Relaxed surfaces of ZrInCuS3 (Cmcm)

Miller indices refer to the conventional cell with roughly a = 3.7 Å, b = 14.0 Å, c = 9.8 Å. A slab's termination, or an adsorbate's site, needn't be the most stable one. Unless it was free, the lattice is the bulk crystal's, which may come from another functional.

A (010) slab (4 Cu, 4 In, 12 S and 4 Zr atoms), relaxed in r2SCAN:
24
Lattice="3.7071 0 0 0 9.7791 0 0 0 29.2617" pbc="T T F"
In 0 7.334 7.951
S 1.854 5.408 9.394
S 1.854 9.261 9.394
S 0 2.445 10.246
Cu 1.854 7.334 10.595
Zr 0 0.06 11.152
Zr 0 4.83 11.152
Cu 1.854 2.445 11.645
S 0 7.334 12.015
S 1.854 0.513 12.876
S 1.854 4.377 12.876
In 1.854 7.334 14.406
In 0 2.445 14.856
S 0 5.403 16.385
S 0 9.266 16.385
S 1.854 2.445 17.246
Cu 0 7.334 17.617
Zr 1.854 4.95 18.11
Zr 1.854 9.719 18.11
Cu 0 2.445 18.667
S 1.854 7.334 19.016
S 0 0.518 19.868
S 0 4.371 19.868
In 1.854 2.445 21.311

A (010) slab (4 Cu, 4 In, 12 S and 4 Zr atoms), relaxed in r2SCAN:
24
Lattice="3.7071 0 0 0 9.7791 0 0 0 28.6998" pbc="T T F"
In 0 2.445 7.885
S 0 5.364 9.118
S 0 9.305 9.118
S 1.854 2.445 9.994
Cu 0 7.334 10.253
Zr 1.854 4.947 10.83
Zr 1.854 9.721 10.83
Cu 0 2.445 11.472
S 1.854 7.334 11.707
S 0 0.492 12.595
S 0 4.398 12.595
In 0 7.334 14.281
In 1.854 2.445 14.419
S 1.854 5.381 16.105
S 1.854 9.288 16.105
S 0 2.445 16.993
Cu 1.854 7.334 17.228
Zr 0 0.058 17.87
Zr 0 4.832 17.87
Cu 1.854 2.445 18.447
S 0 7.334 18.705
S 1.854 0.474 19.582
S 1.854 4.415 19.582
In 1.854 7.334 20.815
